Relaxed surfaces of ErCuW2O8 (P2/c)

Miller indices refer to the conventional cell with roughly a = 5.1 Å, b = 6.0 Å, c = 11.0 Å, beta = 114.7°. A slab's termination, or an adsorbate's site, needn't be the most stable one. Unless it was free, the lattice is the bulk crystal's, which may come from another functional.

A (010) slab (4 Cu, 4 Er, 32 O and 8 W atoms), relaxed in r2SCAN:
48
Lattice="4.9818 0 0 -0.5537 9.8836 0 0 0 25.448" pbc="T T F"
O 1.889 5.929 7.484
O -0.228 8.896 7.484
O 2.003 1.326 7.679
O 0.211 3.615 7.679
Cu 3.598 2.471 8.033
Er 3.321 7.413 8.361
W 1.094 0.171 8.63
W 1.12 4.771 8.63
O 4.611 5.903 9.116
O 2.031 8.922 9.116
O 4.58 1.109 9.247
O 2.616 3.833 9.247
O 2.214 6.16 10.127
O 4.428 8.666 10.127
O 2.019 0.951 10.458
O 0.195 3.991 10.458
W 3.592 5.022 10.775
W 3.05 9.804 10.775
Cu 0.83 7.413 11.323
Er 1.107 2.471 11.776
O 4.387 1.049 11.908
O 2.808 3.893 11.908
O 4.254 6.28 11.905
O 2.388 8.545 11.905
O 2.04 1.338 13.543
O 0.174 3.603 13.543
O 1.62 5.991 13.54
O 0.041 8.834 13.54
Er 3.321 7.413 13.672
Cu 3.598 2.471 14.125
W 1.378 0.08 14.673
W 0.836 4.862 14.673
O 4.233 5.892 14.99
O 2.409 8.933 14.99
O 0 1.218 15.321
O 2.214 3.724 15.321
O 1.812 6.051 16.201
O -0.152 8.775 16.201
O 2.397 0.961 16.332
O -0.183 3.98 16.332
W 3.308 5.113 16.818
W 3.334 9.713 16.818
Er 1.107 2.471 17.087
Cu 0.83 7.413 17.415
O 4.217 6.268 17.769
O 2.425 8.557 17.769
O 4.656 0.987 17.964
O 2.54 3.955 17.964

A (11-3) slab (8 Cu, 8 Er, 64 O and 16 W atoms), relaxed in r2SCAN:
96
Lattice="7.6828 0 0 0.863 12.7196 0 0 0 27.3844" pbc="T T F"
O 7.613 5.881 7.396
O 4.399 11.193 7.833
O 4.596 5.472 8.037
O 0.699 0.153 8.545
O 0.977 10.069 8.494
Cu 4.945 1.607 8.718
O 3.676 2.952 8.738
O 6.527 12.602 8.807
O 1.547 4.093 8.917
W 8.023 5.637 9.022
W 3.48 4.771 9.113
O 2.291 6.361 9.095
W 8.104 11.652 9.14
Er 1.689 1.95 9.479
W 4.732 11.416 9.491
Er 2.219 8.519 9.602
O 6.737 4.596 9.717
Cu 6.104 8.406 9.726
O 7.73 7.355 9.798
O 3.187 0.439 9.911
O 6.266 10.36 9.854
O 3.405 10.381 10.2
O 4.35 7.891 10.566
O 4.076 4.8 10.827
O 7.69 1.692 10.87
O 8.463 11.54 10.872
O 5.051 2.12 11.408
O 2.381 2.318 11.643
O 0.934 5.527 11.553
O 1.634 8.347 11.605
O 5.365 12.058 11.609
Er 6.089 4.093 11.735
W 3.784 1.028 11.983
Cu 2.792 10.659 12.124
O 6.198 6.327 12.213
W 8.065 7.141 12.164
O 6.74 8.642 12.207
Cu 2.681 4.531 12.275
W 4.854 7.808 12.305
Er 6.967 10.822 12.34
O 2.75 12.709 12.374
W 0.538 1.241 12.548
O 4.334 9.498 12.845
O 3.616 6.719 13.001
O 7.565 3.059 13.058
O 6.89 0.235 13.202
O 1.297 10.453 13.488
O 4.013 0.981 13.734
O 4.892 3.793 13.65
O 0.788 7.041 13.897
O 2.015 4.539 14.182
O 1.34 1.716 14.326
O 6.152 10.775 14.383
O 5.434 7.996 14.54
W 0.684 3.533 14.836
O 7.018 4.785 15.01
Er 2.801 6.672 15.045
Cu 6.223 0.243 15.109
W 4.914 9.686 15.079
O 3.028 8.852 15.177
W 1.703 10.353 15.22
O 3.57 11.167 15.171
Cu 6.976 6.835 15.261
W 5.12 3.747 15.401
Er 2.816 0.681 15.649
O 6.524 2.456 15.741
O 4.403 5.436 15.775
O 8.133 9.147 15.78
O 1.151 11.967 15.831
O 3.854 2.654 15.977
O 1.215 3.082 16.515
O 1.304 5.954 16.512
O 5.692 12.694 16.557
O 5.418 9.603 16.819
O 6.363 7.113 17.185
O 5.718 4.335 17.473
O 3.502 7.134 17.53
O 2.038 10.139 17.587
O 2.168 0.178 17.667
Cu 3.664 9.088 17.659
Er 7.549 8.975 17.783
Er 7.216 2.824 17.905
W 5.036 6.078 17.893
W 1.664 5.842 18.244
W 5.425 0.003 18.271
O 7.477 11.133 18.289
W 1.745 11.857 18.363
O 7.358 0.681 18.467
O 5.229 1.823 18.647
O 3.241 4.892 18.578
Cu 3.96 3.167 18.667
O 0.523 4.622 18.84
O 1.108 7.425 18.89
O 5.172 12.022 19.348
O 5.369 6.301 19.551
O 2.155 11.613 19.988

A (100) slab (12 Cu, 12 Er, 96 O and 24 W atoms), relaxed in r2SCAN with the first 52 atoms held:
144
Lattice="10.8302 0 0 0 11.6973 0 0 0 28.919" pbc="T T F"
Cu 10.482 1.25 12.186
Cu 5.067 4.599 12.186
Cu 10.482 7.098 12.186
Cu 5.067 10.448 12.186
O 3.073 2.265 12.881
O 8.489 3.584 12.881
O 3.073 8.114 12.881
O 8.489 9.432 12.881
O 8.801 0.765 13.226
O 3.386 5.084 13.226
O 8.801 6.613 13.226
O 3.386 10.933 13.226
W 7.404 1.883 13.39
W 1.988 3.966 13.39
W 7.404 7.731 13.39
W 1.988 9.815 13.39
O 6.004 0.767 13.486
O 0.589 5.082 13.486
O 6.004 6.615 13.486
O 0.589 10.931 13.486
O 0.416 2.419 13.768
O 5.831 3.43 13.768
O 0.416 8.268 13.768
O 5.831 9.278 13.768
Er 4.049 1.094 14.46
Er 9.464 4.754 14.46
Er 4.049 6.943 14.46
Er 9.464 10.603 14.46
O 7.682 2.419 15.151
O 2.267 3.43 15.151
O 7.682 8.268 15.151
O 2.267 9.278 15.151
O 2.094 0.767 15.433
O 7.509 5.082 15.433
O 2.094 6.615 15.433
O 7.509 10.931 15.433
W 0.694 1.883 15.529
W 6.109 3.966 15.529
W 0.694 7.731 15.529
W 6.109 9.815 15.529
O 10.127 0.765 15.693
O 4.712 5.084 15.693
O 10.127 6.613 15.693
O 4.712 10.933 15.693
O 5.024 2.265 16.038
O 10.44 3.584 16.038
O 5.024 8.114 16.038
O 10.44 9.432 16.038
Cu 8.446 1.25 16.733
Cu 3.03 4.599 16.733
Cu 8.446 7.098 16.733
Cu 3.03 10.448 16.733
O 8.044 0.883 8.223
O 4.91 2.619 8.202
O 10.378 3.189 8.225
O 4.963 8.508 8.225
O 10.325 9.078 8.202
O 2.629 10.814 8.223
O 2.719 4.882 8.312
O 8.134 6.815 8.312
Cu 2.426 0.948 8.404
Cu 7.841 10.749 8.404
O 5.509 5.42 8.502
O 0.093 6.277 8.502
O 0.008 0.464 8.586
O 5.423 11.234 8.586
W 4.284 4.194 8.83
W 9.699 7.504 8.83
W 9.6 1.723 8.86
W 4.185 9.974 8.86
O 2.22 2.555 9.318
O 7.769 3.163 9.334
O 2.354 8.534 9.334
O 7.636 9.143 9.318
Er 0.88 4.51 9.538
Er 6.295 7.187 9.538
Er 6.206 1.419 9.577
Er 0.791 10.278 9.577
O 9.634 1.936 10.625
O 4.253 3.891 10.592
O 9.668 7.807 10.592
O 4.219 9.761 10.625
O 4.26 1.123 10.71
O 9.699 4.71 10.652
O 4.284 6.987 10.652
O 9.675 10.574 10.71
W 2.666 1.875 11.01
W 8.123 3.94 10.957
O 6.95 5.267 10.981
O 1.535 6.431 10.981
W 2.708 7.757 10.957
W 8.081 9.823 11.01
O 1.47 0.573 11.131
O 6.885 11.125 11.131
O 6.98 2.313 11.524
O 1.604 3.548 11.501
O 7.02 8.149 11.501
O 1.565 9.384 11.524
O 1.078 2.301 17.418
O 6.533 3.536 17.395
O 1.117 8.162 17.395
O 6.493 9.397 17.418
O 1.213 5.276 17.788
O 6.628 6.421 17.788
O 6.563 0.582 17.938
W 0.017 3.974 17.909
W 5.432 7.723 17.909
O 1.148 11.115 17.938
W 5.39 1.908 17.962
W 10.805 9.789 17.962
O 9.253 4.726 18.209
O 3.838 6.972 18.209
O 3.814 1.138 18.267
O 9.26 1.958 18.327
O 3.879 3.912 18.294
O 9.294 7.785 18.294
O 3.845 9.739 18.327
O 9.229 10.559 18.267
Er 7.307 4.429 19.342
Er 1.891 7.268 19.342
Er 1.803 1.338 19.381
Er 7.218 10.359 19.381
O 5.744 2.686 19.585
O 0.462 3.294 19.602
O 5.877 8.403 19.602
O 0.328 9.012 19.585
W 9.229 1.655 20.089
W 3.913 4.125 20.059
W 9.328 7.572 20.059
W 3.814 10.042 20.089
O 2.675 5.385 20.333
O 8.09 6.312 20.333
O 8.004 0.429 20.417
O 2.589 11.269 20.417
Cu 0.257 4.9 20.515
Cu 5.672 6.797 20.515
O 10.794 0.966 20.607
O 5.379 10.731 20.607
O 3.135 2.66 20.694
O 8.603 3.23 20.717
O 5.469 4.965 20.696
O 0.054 6.732 20.696
O 3.188 8.468 20.717
O 8.55 9.037 20.694

A (012) slab (6 Cu, 6 Er, 48 O and 12 W atoms), relaxed in r2SCAN:
72
Lattice="4.9818 0 0 -0.5537 15.3138 0 0 0 26.0265" pbc="T T F"
O 2.95 9.314 6.782
O 3.862 3.511 6.956
O 3.68 12.191 7.25
O 3.368 0.688 7.559
Cu 2.511 7.739 7.587
W 3.647 10.512 7.907
W 3.944 2.325 8.185
O 0.312 10.003 8.314
Er 3.322 14.107 8.253
O 0.654 2.044 8.601
O 2.002 6.316 8.577
O 1.472 13.414 8.977
O 2.802 10.545 9.467
O 3.129 2.905 9.737
O -0.072 7.452 9.991
O 4.318 14.429 10.101
W 1.314 6.209 10.201
O 0.548 4.599 10.265
Cu 1.465 1.853 10.438
Er 0.962 9.627 10.417
W 0.954 13.413 10.736
O 2.494 0.091 10.767
O 0.181 11.794 10.799
O 2.251 7.948 10.87
O 2.89 5.69 11.269
O 4.74 1.519 11.595
Er 3.953 3.769 11.574
O 2.489 13.11 11.678
O 4.36 9.188 11.846
W 3.455 15.212 11.808
W 3.802 7.475 11.922
Cu 3.58 11.374 12.046
O 0.306 6.395 12.232
O 1.874 10.411 12.448
O 0.075 14.172 12.38
O 2.2 2.705 12.552
O 2.782 15.165 13.474
O -0.075 3.698 13.647
O 3.108 7.459 13.579
O -0.306 11.475 13.794
Cu 1.402 6.496 13.98
W 1.18 10.395 14.104
W 1.527 2.658 14.218
O 0.622 8.681 14.181
O 2.492 4.759 14.349
O 0.795 1.037 14.431
Er 1.029 14.101 14.453
O 2.092 12.18 14.757
O -0.181 6.075 15.228
O 2.731 9.922 15.157
O 3.042 2.465 15.26
W 4.028 4.457 15.291
Cu 4.07 0.703 15.589
Er 4.019 8.243 15.609
W 3.668 11.66 15.825
O 4.434 13.271 15.761
O 0.664 3.441 15.926
O 0.072 10.418 16.035
O 1.853 14.965 16.289
O 2.18 7.324 16.56
O 3.509 4.456 17.049
O 4.881 0.512 17.425
O 2.98 11.554 17.45
O 4.669 7.866 17.712
W 1.592 0.231 17.842
Er 1.66 3.762 17.774
W 1.335 7.358 18.12
Cu 2.47 10.131 18.44
O 2.167 1.868 18.467
O 1.302 5.679 18.776
O 1.12 14.359 19.071
O 2.031 8.555 19.245

A (112) slab (10 Cu, 10 Er, 80 O and 20 W atoms), relaxed in r2SCAN:
120
Lattice="7.6828 0 0 1.6493 14.7553 0 0 0 30.3518" pbc="T T F"
O 7.317 4.652 7.414
O 1.722 5.996 8.907
W 7.861 5.05 8.973
O 4.775 11.076 9.047
O 2.199 10.017 9.064
O 6.979 6.753 9.22
O 7.18 12.635 9.297
Er 1.098 8.069 9.351
O 0.843 3.233 9.51
O 7.178 9.659 9.604
Cu 5.46 7.638 9.904
W 6.41 11.204 10.042
O 5.84 1.902 10.089
W 3.257 10.836 10.24
O 2.681 12.56 10.324
O 3.241 0.944 10.427
O 6.828 4.459 10.533
O 3.866 8.497 10.471
Cu 3.715 14.256 10.792
O 0.272 0.732 10.934
W 7.664 2.535 11.029
Er 8.38 13.543 11.001
W 4.468 1.861 11.279
O 3.857 3.588 11.293
O 1.342 7.789 11.41
O 4.941 10.977 11.372
O 7.257 11.687 11.631
O 2.529 10.179 11.824
Er 5.41 4.998 11.984
O 6.408 7.073 11.977
O 5.285 0.038 12.056
O 3.612 6.369 12.198
W 3.261 8.143 12.237
O 1.228 2.976 12.259
Cu 2.289 4.737 12.316
O 6.245 2.77 12.378
O 4.333 13.801 12.737
W 7.751 7.757 12.932
O 7.391 9.509 12.999
O 1.689 12.947 12.987
O 3.811 1.602 13.15
O 0.718 5.715 13.218
Cu 1.233 10.933 13.23
O 4.491 8.906 13.256
Er 5.659 10.878 13.435
O 1.989 8.096 13.72
W 6.165 14.549 13.834
O 6.511 12.82 13.939
O 0.781 0.674 14.025
O 5.888 5.099 14.046
W 2.979 13.719 13.989
O 3.238 4.409 14.333
Er 2.21 2.306 14.441
Cu 6.562 2.258 14.378
O 3.894 11.899 14.557
O 7.202 7.396 14.672
O 5.848 0.416 14.864
O 8.074 3.577 14.915
W 7.774 5.358 14.943
O 4.741 14.721 15.08
O 1.506 10.508 15.272
W 4.506 5.116 15.409
O 4.206 6.898 15.437
O 6.432 10.058 15.487
O 5.078 3.078 15.68
O 2.352 13.331 15.795
Er 2.387 8.169 15.91
O 1.359 6.065 16.019
Cu 5.719 8.217 15.974
O 6.392 5.375 16.306
O 3.816 9.8 16.327
W 3.268 11.51 16.363
O 7.419 12.41 16.413
W 7.764 10.681 16.518
O 2.608 2.378 16.631
Er 8.271 14.352 16.917
O 7.789 1.569 17.096
O 3.879 4.759 17.134
Cu 5.014 14.297 17.122
O 8.469 8.872 17.202
O 4.889 0.966 17.353
W 4.529 2.718 17.42
O 4.557 12.282 17.365
O 1.913 11.428 17.615
Cu 2.308 5.738 18.036
O 6.035 7.704 17.974
W 1.336 2.331 18.115
O 3.369 7.499 18.093
O 0.985 4.105 18.153
O 6.995 10.436 18.295
O 5.872 3.402 18.375
Er 6.87 5.477 18.368
O 2.068 0.295 18.527
O 6.672 13.543 18.721
O 3.255 2.685 18.942
O 8.988 14.253 18.98
O 8.423 6.887 19.059
W 7.812 8.613 19.073
W 4.616 7.939 19.323
O 4.325 9.743 19.418
Er 5.549 11.686 19.35
Cu 2.532 10.974 19.56
O 5.452 6.016 19.819
O 0.731 1.977 19.881
O 1.357 9.53 19.925
O 3.566 12.669 20.028
W 2.989 14.393 20.112
O 6.44 8.573 20.263
W 7.519 14.026 20.31
Cu 6.82 2.836 20.448
O 5.102 0.815 20.748
O 3.754 7.241 20.842
Er 3.499 2.405 21.001
O 5.301 3.721 21.132
O 6.749 12.595 21.054
O 2.399 0.457 21.288
O 9.154 14.154 21.305
O 2.875 4.479 21.444
W 4.419 5.424 21.378
O 4.964 5.823 22.938

A (11-1) slab (6 Cu, 6 Er, 48 O and 12 W atoms), relaxed in r2SCAN:
72
Lattice="7.6828 0 0 -0.359 9.8926 0 0 0 26.3717" pbc="T T F"
O 1.008 9.509 7.592
O 1.097 3.566 7.78
Cu 2.8 2.645 8.053
O 4.342 1.484 8.289
O 4.101 6.538 8.29
O 6.118 4.336 8.436
O 1.049 6.186 8.435
Er 2.271 7.874 8.416
O 6.106 9.376 8.612
W 0.211 4.643 8.868
W 0.53 0.221 9.076
W 5.117 0.525 9.54
O 1.725 1.503 9.5
O 3.628 4.072 9.481
W 4.817 5.467 9.513
O 3.61 8.974 9.627
O 6.847 1.478 9.85
O 6.579 6.15 9.979
O 0.744 8.744 10.108
O 0.726 3.978 10.461
O 4.179 6.319 11.025
O 4.374 1.409 11.065
Er 2.673 2.84 11.065
Cu 3.061 7.841 11.376
Cu 7.064 2.79 11.476
O 5.452 4.131 11.493
Er 6.974 7.662 11.516
O 5.514 9.353 11.459
O 1.271 6.642 12.072
O 1.363 1.461 12.216
O 3.004 4.351 12.598
O 2.888 9.22 12.697
W 5.085 0.498 12.866
W 4.858 5.098 12.9
O 6.068 6.434 13.026
O 6.326 1.784 13.084
O 0.47 4.267 13.345
O 0.212 8.916 13.287
W 1.812 0.31 13.505
W 1.679 5.603 13.472
O 3.649 1.48 13.674
O 3.534 6.35 13.774
O 5.175 9.239 14.155
O 5.266 4.058 14.3
O 1.024 1.348 14.913
Er 7.246 3.038 14.856
O 1.086 6.57 14.878
Cu 7.156 7.911 14.896
Cu 3.476 2.86 14.995
O 2.358 4.382 15.346
Er 3.865 7.86 15.306
O 2.164 9.292 15.307
O 5.811 6.723 15.911
O 5.794 1.956 16.264
O -0.041 4.551 16.393
O -0.309 9.222 16.521
O 2.927 1.726 16.744
W 1.779 0.283 16.832
W 1.721 5.234 16.859
O 2.909 6.628 16.891
O 4.812 9.197 16.871
W 6.367 0.587 17.296
W 6.327 6.058 17.503
O 0.431 1.324 17.76
O 5.489 4.515 17.937
O 0.42 6.365 17.935
Er 4.267 2.827 17.956
O 2.436 4.162 18.082
O 2.196 9.216 18.083
Cu 3.738 8.055 18.319
O 5.44 7.134 18.592
O 5.53 1.191 18.78

A (122) slab (12 Cu, 12 Er, 96 O and 24 W atoms), relaxed in r2SCAN with the first 74 atoms held:
144
Lattice="11.5533 0 0 0.858 12.2786 0 0 0 30.3319" pbc="T T F"
O 0.725 9.875 11.984
O 5.099 11.997 12.258
Er 8.232 1.539 12.376
W 9.857 4.76 12.43
O 2.439 12.026 12.542
O 7.8 12.027 12.469
O 1.179 2.721 12.643
O 9.853 2.994 12.738
O 10.768 12.23 12.66
O 6.741 3.061 12.899
Cu 11.566 1.088 12.988
O 3.925 2.727 13.029
W 10.712 10.469 13.013
O 8.298 5.37 13.243
Cu 0.657 7.009 13.283
W 2.37 9.907 13.259
O 5.483 5.036 13.373
O 2.37 5.103 13.533
O 11.045 5.376 13.628
O 2.314 8.146 13.612
O 10.643 8.349 13.73
W 2.367 3.337 13.842
O 5.282 8.349 13.803
Er 3.992 6.558 13.896
O 7.982 8.379 14.014
O 0.803 10.5 14.288
Er 3.935 0.042 14.406
W 5.561 3.263 14.46
O 3.503 10.53 14.499
O 9.696 10.53 14.572
O 8.436 1.224 14.673
O 6.471 10.733 14.69
O 5.557 1.498 14.768
O 2.444 1.565 14.929
W 6.415 8.972 15.043
Cu 8.128 11.87 15.018
O 11.182 1.231 15.059
O 4.002 3.873 15.273
Cu 7.914 5.513 15.314
W 9.627 8.411 15.289
O 1.187 3.54 15.403
O 9.627 3.606 15.563
O 9.571 6.65 15.642
O 6.749 3.88 15.658
O 0.986 6.852 15.833
O 6.346 6.853 15.76
W 9.624 1.841 15.872
Er 11.249 5.062 15.926
O 3.686 6.882 16.044
O 8.06 9.004 16.318
Er 12.05 10.825 16.436
W 1.264 1.767 16.49
O 10.76 9.034 16.529
O 5.4 9.033 16.602
O 2.175 9.237 16.72
O 4.997 12.006 16.703
O 1.261 0.001 16.798
O 9.701 0.068 16.959
Cu 3.832 10.373 17.048
W 2.119 7.476 17.073
O 7.744 12.013 17.089
O 11.259 2.377 17.303
Cu 3.618 4.017 17.344
W 5.331 6.914 17.319
O 8.444 2.043 17.433
O 5.331 2.11 17.593
O 2.452 2.384 17.688
O 5.275 5.153 17.672
O 2.05 5.357 17.79
W 5.327 0.345 17.902
O 8.243 5.356 17.863
Er 6.953 3.565 17.956
O 10.943 5.386 18.074
O 3.764 7.508 18.348
O 9.54 0.909 7.572
O 9.772 5.854 8.514
W 10.113 0.672 9.155
O 0.944 5.505 9.151
O 2.621 7.752 9.269
O 11.58 1.703 9.392
O 11.202 8.058 9.42
O 11.293 11.117 9.395
W 10.906 6.291 9.695
O 2.424 11.363 9.739
O 7.692 11.406 9.806
Er 1.262 9.478 9.93
Cu 9.465 10.811 9.863
O 5.105 11.443 10.034
O 8.872 1.268 10.309
Er 1.11 3.296 10.344
O 2.886 4.568 10.382
W 2.539 6.388 10.436
O 2.702 1.543 10.579
O 5.555 4.049 10.632
Cu 4.09 2.905 10.948
O 10.99 4.527 10.882
W 3.529 12.05 10.952
O 8.251 4.194 11.069
W 6.656 11.236 11.23
O 9.793 6.542 11.308
O 6.717 6.567 11.361
O 1.105 6.85 11.39
O 6.681 9.453 11.532
O 3.842 6.878 11.613
Cu 4.972 8.496 11.614
O 3.324 9.796 11.658
O 9.585 9.806 11.74
W 6.679 4.788 11.751
Er 8.301 7.912 11.981
Er 7.741 9.471 18.351
W 8.506 0.316 18.581
O 6.457 7.577 18.592
O 1.165 7.587 18.674
Cu 11.07 8.886 18.718
O 12.201 10.505 18.719
O 9.361 7.93 18.8
O 3.384 10.533 18.942
O 6.25 10.841 19.024
O 9.326 10.815 18.971
W 9.386 6.147 19.102
O 6.934 0.91 19.263
O 4.194 0.577 19.45
Cu 11.094 2.199 19.384
W 0.96 5.333 19.38
O 9.629 1.055 19.7
O 0.929 3.562 19.753
O 0.745 0.536 19.95
W 1.95 10.995 19.896
Er 2.521 1.809 19.988
O 6.313 3.836 20.023
O 10.937 5.94 20.298
Er 3.227 7.905 20.402
O 8.351 5.977 20.525
Cu 6.577 6.572 20.469
O 2.065 6.02 20.593
W 5.136 11.091 20.636
O 3.604 3.402 20.94
O 4.749 6.266 20.936
O 4.84 9.325 20.912
O 1.868 9.631 21.063
W 5.072 4.432 21.177
O 3.545 11.878 21.181
O 6.27 11.528 21.818
O 5.644 4.195 22.76

A (10-3) slab (8 Cu, 8 Er, 64 O and 16 W atoms), relaxed in r2SCAN with the first 48 atoms held:
96
Lattice="5.8486 0 0 0 14.4325 0 0 0 30.1852" pbc="T T F"
O 2.265 6.326 12.128
O 5.082 13.266 12.073
O 5.084 5.898 12.31
O 2.419 13.477 12.33
W 1.883 8.233 12.426
Er 1.094 4.516 12.534
Cu 1.25 11.732 12.534
W 1.883 0.799 12.642
O 2.419 9.987 12.738
O 5.084 3.133 12.757
O 2.265 2.705 12.94
O 5.082 10.198 12.994
O 3.584 0.925 13.834
O 0.767 7.865 13.779
O 0.765 0.497 14.016
O 3.43 8.076 14.036
W 3.966 2.831 14.131
Cu 4.599 6.331 14.24
Er 4.754 13.547 14.24
W 3.966 9.83 14.348
O 3.43 4.586 14.444
O 0.765 12.164 14.463
O 3.584 11.736 14.645
O 0.767 4.796 14.7
O 5.082 2.464 15.485
O 2.265 9.957 15.54
O 2.419 2.675 15.741
O 5.084 9.529 15.722
W 1.883 11.863 15.837
Cu 1.25 0.93 15.946
Er 1.094 8.146 15.946
W 1.883 4.429 16.054
O 2.419 13.617 16.15
O 5.084 6.763 16.169
O 2.265 6.335 16.351
O 5.082 13.828 16.406
O 3.584 4.556 17.246
O 0.767 11.496 17.191
O 0.765 4.128 17.428
O 3.43 11.706 17.447
W 3.966 6.462 17.543
Er 4.754 2.745 17.651
Cu 4.599 9.961 17.651
W 3.966 13.461 17.76
O 0.765 1.362 17.875
O 3.43 8.216 17.855
O 3.584 0.934 18.057
O 0.767 8.427 18.112
O 0.479 4.7 7.707
O 1.471 11.545 7.74
O 2.234 2.828 8.634
W 1.523 4.495 9.032
Cu 2.459 8.027 9.011
O 2.313 6.181 9.222
O 3.013 9.804 9.23
W 2.16 11.45 9.298
Er 1.549 0.95 9.373
O 2.521 13.438 9.39
O 5.412 14.164 9.405
O 4.984 6.53 9.602
O 3.948 11.805 10.271
O 0.447 4.065 10.423
O 0.832 11.228 10.491
W 4.19 13.679 10.586
O 3.27 4.387 10.702
O 3.375 0.976 10.821
Er 4.806 9.818 10.84
Cu 4.369 2.749 10.892
W 3.95 6.117 10.917
O 0.757 8.551 11.087
O 0.753 1.228 11.295
O 3.589 8.075 11.28
O 5.095 6.033 18.89
O 2.26 13.618 18.905
O 5.091 13.142 19.099
W 1.899 1.144 19.269
Cu 1.48 4.512 19.293
Er 1.042 11.876 19.345
O 2.474 6.285 19.365
O 2.579 2.874 19.483
W 1.659 8.014 19.6
O 5.016 10.465 19.695
O 5.402 3.196 19.762
O 1.9 9.889 19.915
O 0.864 0.731 20.584
Er 4.3 6.311 20.812
O 0.437 7.529 20.78
O 3.327 8.255 20.795
W 3.689 10.243 20.887
O 3.535 1.08 20.964
O 2.836 11.889 20.955
W 4.326 2.766 21.153
Cu 3.39 13.666 21.174
O 3.614 4.432 21.552
O 4.377 10.148 22.445
O 5.369 2.561 22.478

A (111) slab (8 Cu, 8 Er, 64 O and 16 W atoms), relaxed in r2SCAN with the first 40 atoms held:
96
Lattice="7.6828 0 0 -1.5811 12.2066 0 0 0 26.7358" pbc="T T F"
O 6.634 5.486 11.109
O 2.037 11.836 11.24
W 0.42 0.577 11.519
Er 1.192 9.834 11.639
Cu 5.942 3.672 11.721
W 3.464 6.924 11.705
O -0.152 8.082 11.694
O 4.512 2.227 11.824
O -0.777 11.058 11.841
Cu 5.475 9.613 11.944
Er 2.542 3.451 12.026
O 3.887 5.203 11.971
W 0.27 6.361 11.96
W 4.895 0.501 12.146
O 1.697 1.45 12.425
O 4.783 7.799 12.556
O 3.851 10.641 12.816
O 6.779 0.893 12.938
O 2.088 7.25 12.915
O 0.976 4.674 12.954
O 6.098 3.809 13.821
O -0.472 6.385 13.781
O 1.408 10.167 13.797
O 4.336 0.419 13.92
O 3.404 3.26 14.18
O -1.193 9.61 14.311
W 3.292 10.558 14.589
Er 5.644 7.609 14.71
Cu 2.712 1.446 14.792
W 0.234 4.699 14.776
O 4.3 5.857 14.765
O 1.281 0.001 14.894
O 3.675 8.833 14.912
O 0.656 2.977 15.041
W 4.722 4.135 15.031
Cu 2.245 7.388 15.015
Er 6.995 1.225 15.096
W 0.084 10.482 15.217
O 4.569 11.431 15.495
O 1.553 5.574 15.627
O 4.2 2.596 6.426
O 1.821 2.553 7.593
O 6.162 10.54 7.575
O 4.955 8.057 7.852
W 3.658 2.6 8.037
O 2.238 7.661 8.011
O 6.976 1.893 8.182
O 3.316 10.287 8.454
O 4.268 0.962 8.634
O -0.442 7.504 8.583
Er 4.738 12.052 8.603
O 4.56 4.071 8.652
O 0.074 4.564 8.694
Cu 1.202 6.219 8.719
W -1.03 9.254 8.723
W 3.496 8.541 8.842
Er 5.818 5.817 8.966
W 0.551 2.848 9.059
Cu 1.2 12.023 9.282
O 0.415 10.052 9.485
O 0.91 0.548 9.716
O 2.322 2.994 9.898
O 4.208 6.871 9.93
O 5.4 9.474 9.989
O 6.216 0.149 10.731
O 2.762 8.615 10.686
O -0.124 2.646 10.805
O 1.637 6.034 10.755
O 0.628 8.413 15.931
O 6.55 5.025 15.98
O 1.971 10.91 16.005
O 5.425 2.444 16.05
O 2.786 1.585 16.746
O 3.978 4.188 16.806
O 5.865 8.065 16.838
O -0.406 10.512 17.02
O 0.089 1.007 17.251
Cu 5.405 11.243 17.454
W -0.047 8.212 17.677
Er 2.369 5.242 17.77
W 4.691 2.518 17.894
W 1.533 1.806 18.012
Cu 6.984 4.84 18.017
O 0.43 6.496 18.041
O 3.627 6.988 18.084
O 3.919 10.097 18.102
Er 1.868 11.214 18.133
O 0.946 3.556 18.153
O 4.871 0.772 18.282
O 1.211 9.166 18.554
O 5.949 3.398 18.724
W 4.529 8.459 18.698
O 3.231 3.003 18.884
O 6.366 8.507 19.142
O 2.024 0.519 19.161
O 3.987 8.463 20.31
